Relaxed structures: I41/amd TbPO4(110) on I4/mmm SnF4(001)

3 cells of TbPO4(110) on 5 of SnF4(001), with [001] along [110]; the film is strained by −1.6% and −4.8% in the plane and +4.2% along its normal. The learned potential PET-MAD placed the film on the substrate, for up to three pairs of terminations. DFT then relaxed up to 6 Å on each side of the interface, with the rest of the substrate held and the rest of the film rigid, and the same atoms of each slab alone.

The interface (100 F, 96 O, 24 P, 25 Sn and 24 Tb atoms), relaxed in r2SCAN+rVV10:
269
Lattice="4.0647 4.0647 0 -12.1941 8.1294 0 0 0 53.76" pbc="T T F"
F -4.076 4.065 7.157
F -0.011 4.065 7.157
F 4.053 4.065 7.157
F -8.141 8.13 7.157
F -4.076 8.13 7.157
F -0.002 2.03 9.02
Sn -4.068 4.061 9.034
F -2.037 4.061 9.02
Sn -0.004 4.061 9.034
F 2.028 4.061 9.02
Sn 4.061 4.061 9.034
F -8.131 6.095 9.02
F -4.066 6.095 9.02
F -0.002 6.095 9.02
F -10.166 8.126 9.02
Sn -8.133 8.126 9.034
F -6.101 8.126 9.02
Sn -4.068 8.126 9.034
F -2.037 8.126 9.02
F -8.131 10.159 9.02
F -0.004 0.002 10.925
F -4.069 4.067 10.925
F -0.004 4.067 10.925
F -8.133 8.132 10.925
F -4.069 8.132 10.925
F -2.034 2.034 11.058
F 2.03 2.034 11.058
F -6.099 6.099 11.058
F -2.034 6.099 11.058
F -6.099 10.163 11.058
Sn -2.032 2.032 12.949
F 0 2.032 12.949
Sn 2.032 2.032 12.949
F -6.097 4.065 12.949
F -2.032 4.065 12.949
F 2.032 4.065 12.949
F -8.129 6.097 12.949
Sn -6.097 6.097 12.949
F -4.065 6.097 12.949
Sn -2.032 6.097 12.949
F 0 6.097 12.949
F -10.162 8.129 12.949
F -6.097 8.129 12.949
F -8.129 10.162 12.949
Sn -6.097 10.162 12.949
F -2.032 2.032 14.849
F 2.032 2.032 14.849
F -6.097 6.097 14.849
F -2.032 6.097 14.849
F -6.097 10.162 14.849
F 0 0 14.852
F -4.065 4.065 14.852
F 0 4.065 14.852
F -8.129 8.129 14.852
F -4.065 8.129 14.852
Sn 0 0 16.752
F 0 2.032 16.752
F -6.097 4.065 16.752
Sn -4.065 4.065 16.752
F -2.032 4.065 16.752
Sn 0 4.065 16.752
F 2.032 4.065 16.752
F -8.129 6.097 16.752
F -4.065 6.097 16.752
F 0 6.097 16.752
F -10.162 8.129 16.752
Sn -8.129 8.129 16.752
F -6.097 8.129 16.752
Sn -4.065 8.129 16.752
F -8.129 10.162 16.752
F 0 0 18.652
F -2.032 2.032 18.655
F 2.032 2.032 18.655
F -4.065 4.065 18.652
F 0 4.065 18.652
F -6.097 6.097 18.655
F -2.032 6.097 18.655
F -8.129 8.129 18.652
F -4.065 8.129 18.652
F -6.097 10.162 18.655
Sn -2.032 2.032 20.555
F 0 2.032 20.555
Sn 2.032 2.032 20.555
F -6.097 4.065 20.555
F -2.032 4.065 20.555
F 2.032 4.065 20.555
F -8.129 6.097 20.555
Sn -6.097 6.097 20.555
F -4.065 6.097 20.555
Sn -2.032 6.097 20.555
F 0 6.097 20.555
F -10.162 8.129 20.555
F -6.097 8.129 20.555
F -8.129 10.162 20.555
Sn -6.097 10.162 20.555
F -2.037 2.05 22.446
F 2.006 2.08 22.439
F -0.09 4.095 22.376
F -6.081 6.033 22.436
F -1.994 6.083 22.444
F -12.095 8.142 22.405
F -6.116 10.191 22.433
F -3.946 4.018 22.617
F -4.126 8.022 23.016
F -8.119 8.191 22.988
F 2.085 4.077 24.071
Sn 0.068 4.026 24.241
F -8.216 6.084 24.21
F -0.12 2.003 24.321
Sn -8.102 12.149 24.291
F -7.967 10.177 24.448
Sn -4.027 4.074 24.497
F -4.067 6.075 24.527
F 0.112 6.067 24.52
F -10.23 8.523 24.523
F -1.926 4.119 24.648
F -1.95 7.888 24.563
Sn -8.232 8.022 24.89
F -6.157 8.093 24.937
Sn -4.044 8.218 24.91
F 0.669 3.796 26.043
F -9.432 6.781 26.135
F -7.043 5.487 26.157
F -8.411 11.901 26.202
F -3.946 4.463 26.401
O -4.525 7.385 26.784
O -7.961 8.95 26.76
O -1.197 2.339 26.99
O -10.453 9.024 27.233
O 0.362 6.061 27.278
O -2.07 7.335 27.262
Tb -6.942 10.986 27.809
P -2.352 2.104 27.945
Tb -5.563 5.361 27.877
P -3.412 7.406 27.923
P -9.103 8.948 27.878
Tb -0.242 4.068 28.095
O -9.007 7.649 28.697
O -3.522 8.712 28.724
O -8.814 10.171 28.742
O 1.858 4.845 28.767
O -3.697 6.192 28.8
O -2.256 3.321 28.926
O -6.337 6.919 29.476
O -6.203 9.441 29.462
O 0.579 2.618 29.6
O -4.931 4.04 29.672
O -0.935 5.551 29.697
O -11.683 8.216 29.651
Tb -8.311 6.154 30.406
P -6.278 8.186 30.351
P 0.529 1.368 30.483
Tb 2.545 3.444 30.453
Tb -2.927 4.783 30.518
P -0.899 6.834 30.525
O -7.545 8.163 31.223
O -5.021 8.215 31.235
O -0.741 1.352 31.339
O -10.4 9.575 31.34
O -3.715 2.817 31.407
O -2.177 6.794 31.365
O 1.069 4.158 32.129
O -6.868 5.438 32.128
O -9.764 6.862 32.129
O -8.229 10.849 32.148
O -1.458 4.071 32.151
O -4.344 5.517 32.154
Tb -2.223 2.084 33.004
P -0.188 4.115 33.005
P -5.608 5.47 33.005
Tb -3.578 7.504 33.004
Tb -8.998 8.859 33.004
P -6.963 10.889 33.005
O -0.229 2.851 33.866
O -5.649 4.206 33.866
O -0.148 5.378 33.867
O -5.568 6.733 33.867
O -10.987 8.088 33.867
O -7.004 9.625 33.866
O -2.938 3.53 34.68
O 2.561 4.704 34.678
O -2.858 6.059 34.678
O -8.278 7.414 34.678
O -4.293 8.949 34.68
O -9.713 10.304 34.68
Tb 0.489 1.406 35.54
P 2.519 3.44 35.539
P -2.901 4.795 35.539
P -8.32 6.15 35.539
Tb -0.866 6.826 35.54
Tb -6.286 8.181 35.54
O 1.25 3.408 36.394
O -4.17 4.763 36.394
O -1.635 4.829 36.4
O -7.055 6.184 36.4
O -5.525 10.182 36.394
O -8.41 11.603 36.4
O -0.953 2.117 37.218
O 0.576 6.115 37.218
O -4.844 7.47 37.218
O -2.308 7.537 37.218
O -10.263 8.825 37.218
O -7.728 8.891 37.218
P -2.22 2.083 38.075
Tb -0.191 4.117 38.075
Tb -5.611 5.472 38.075
P -3.575 7.502 38.075
P -8.995 8.857 38.075
Tb -6.965 10.891 38.075
O -2.181 3.346 38.938
O 1.803 4.883 38.937
O -3.616 6.238 38.937
O -9.036 7.593 38.937
O -3.535 8.766 38.938
O -8.955 10.12 38.938
O 0.529 2.672 39.749
O -4.891 4.027 39.749
O -6.246 9.447 39.749
O -0.906 5.562 39.75
O -6.325 6.917 39.75
O -11.745 8.272 39.75
P 0.487 1.408 40.61
Tb 2.521 3.439 40.61
Tb -2.898 4.794 40.61
Tb -8.318 6.149 40.61
P -0.868 6.827 40.61
P -6.288 8.182 40.61
O -0.776 1.356 41.476
O -3.672 2.814 41.48
O -2.131 6.776 41.476
O -7.551 8.131 41.476
O -5.027 8.234 41.48
O -10.447 9.589 41.48
O -1.457 4.055 42.258
O 1.075 4.18 42.253
O -6.877 5.41 42.258
O -4.345 5.535 42.253
O -9.764 6.89 42.253
O -8.232 10.83 42.258
P -0.189 4.116 43.106
P -5.609 5.471 43.106
P -6.963 10.89 43.106
Tb -2.223 2.084 43.158
Tb -3.578 7.504 43.158
Tb -8.998 8.858 43.158
O -0.204 2.842 43.958
O -5.624 4.197 43.958
O -0.172 5.387 43.962
O -5.592 6.742 43.962
O -11.011 8.097 43.962
O -6.979 9.617 43.958
O -2.842 3.512 44.881
O 2.467 4.717 44.876
O -2.953 6.072 44.876
O -8.372 7.427 44.876
O -4.197 8.931 44.881
O -9.617 10.286 44.881
Tb 0.488 1.408 45.548
Tb -0.867 6.827 45.548
Tb -6.287 8.182 45.548
P 2.521 3.439 45.785
P -2.899 4.794 45.785
P -8.318 6.149 45.785
O 1.248 3.222 46.597
O -4.171 4.577 46.597
O -1.628 5.014 46.599
O -7.048 6.369 46.599
O -5.526 9.997 46.597
O -8.402 11.788 46.599

The strained slab of I41/amd TbPO4(110) alone (96 O, 24 P and 24 Tb atoms), relaxed in r2SCAN+rVV10:
144
Lattice="4.0647 4.0647 0 -12.1941 8.1294 0 0 0 33.6" pbc="T T F"
O -0.947 2.292 6.99
O 0.577 5.948 6.988
O -4.843 7.303 6.989
O -2.303 7.712 6.989
O -10.262 8.657 6.988
O -7.722 9.066 6.99
P -2.218 2.087 7.805
P -3.573 7.507 7.805
P -8.992 8.862 7.805
Tb -0.186 4.12 8.011
Tb -5.606 5.476 8.011
Tb -6.961 10.895 8.011
O -2.272 3.368 8.709
O 1.899 4.872 8.71
O -3.52 6.227 8.709
O -8.94 7.582 8.709
O -3.627 8.788 8.709
O -9.047 10.143 8.709
O 0.507 2.683 9.626
O -4.913 4.038 9.625
O -0.88 5.558 9.625
O -6.3 6.913 9.625
O -11.719 8.268 9.625
O -6.268 9.458 9.626
Tb 2.524 3.442 10.439
Tb -2.896 4.797 10.439
Tb -8.315 6.152 10.439
P 0.49 1.411 10.481
P -0.865 6.83 10.481
P -6.284 8.185 10.481
O -0.775 1.357 11.335
O -3.664 2.818 11.335
O -2.13 6.777 11.335
O -7.55 8.132 11.335
O -5.019 8.238 11.335
O -10.438 9.593 11.335
O -1.449 4.078 12.13
O 1.077 4.161 12.13
O -6.868 5.433 12.13
O -4.342 5.516 12.13
O -9.762 6.871 12.13
O -8.223 10.853 12.13
Tb -2.221 2.088 12.997
P -0.186 4.119 12.998
P -5.605 5.474 12.998
Tb -3.576 7.508 12.997
Tb -8.995 8.863 12.997
P -6.96 10.893 12.998
O -0.227 2.855 13.859
O -5.646 4.21 13.859
O -0.146 5.382 13.86
O -5.565 6.737 13.86
O -10.985 8.092 13.86
O -7.001 9.629 13.859
O -2.936 3.534 14.673
O 2.564 4.708 14.671
O -2.856 6.063 14.671
O -8.275 7.418 14.671
O -4.29 8.953 14.673
O -9.71 10.308 14.673
Tb 0.491 1.41 15.533
P 2.522 3.444 15.532
P -2.898 4.799 15.532
P -8.318 6.154 15.532
Tb -0.864 6.83 15.533
Tb -6.283 8.185 15.533
O 1.252 3.412 16.387
O -4.167 4.767 16.387
O -1.633 4.833 16.393
O -7.052 6.188 16.393
O -5.522 10.187 16.387
O -8.407 11.607 16.393
O -0.951 2.121 17.211
O 0.579 6.12 17.212
O -4.841 7.474 17.212
O -2.305 7.54 17.211
O -10.261 8.829 17.212
O -7.725 8.895 17.211
P -2.218 2.087 18.069
Tb -0.188 4.121 18.068
Tb -5.608 5.476 18.068
P -3.573 7.506 18.069
P -8.992 8.861 18.069
Tb -6.963 10.895 18.068
O -2.178 3.35 18.931
O 1.806 4.887 18.929
O -3.614 6.242 18.929
O -9.034 7.597 18.929
O -3.533 8.77 18.931
O -8.953 10.125 18.931
O 0.531 2.676 19.742
O -4.888 4.031 19.742
O -0.903 5.566 19.743
O -6.323 6.921 19.743
O -11.742 8.276 19.743
O -6.243 9.45 19.742
P 0.489 1.412 20.603
Tb 2.524 3.443 20.603
Tb -2.896 4.798 20.603
Tb -8.316 6.153 20.603
P -0.865 6.831 20.603
P -6.285 8.186 20.603
O -0.774 1.36 21.469
O -3.67 2.818 21.473
O -2.129 6.78 21.469
O -7.548 8.135 21.469
O -5.024 8.238 21.473
O -10.444 9.593 21.473
O 1.077 4.184 22.246
O -4.342 5.539 22.246
O -9.762 6.894 22.246
O -1.454 4.059 22.251
O -6.874 5.414 22.251
O -8.229 10.834 22.251
P -0.186 4.12 23.099
P -5.606 5.475 23.099
P -6.961 10.895 23.099
Tb -2.221 2.088 23.151
Tb -3.576 7.508 23.151
Tb -8.995 8.863 23.151
O -0.202 2.846 23.951
O -5.621 4.201 23.951
O -0.17 5.391 23.955
O -5.589 6.746 23.955
O -11.009 8.101 23.955
O -6.976 9.62 23.951
O -2.84 3.516 24.874
O 2.469 4.721 24.869
O -2.95 6.076 24.869
O -8.37 7.431 24.869
O -4.195 8.935 24.874
O -9.614 10.29 24.874
Tb 0.491 1.412 25.541
Tb -0.864 6.831 25.541
Tb -6.284 8.186 25.541
P 2.523 3.443 25.778
P -2.896 4.798 25.778
P -8.316 6.153 25.778
O 1.251 3.226 26.59
O -4.169 4.581 26.59
O -1.625 5.018 26.592
O -7.045 6.372 26.592
O -5.524 10.001 26.59
O -8.4 11.792 26.592
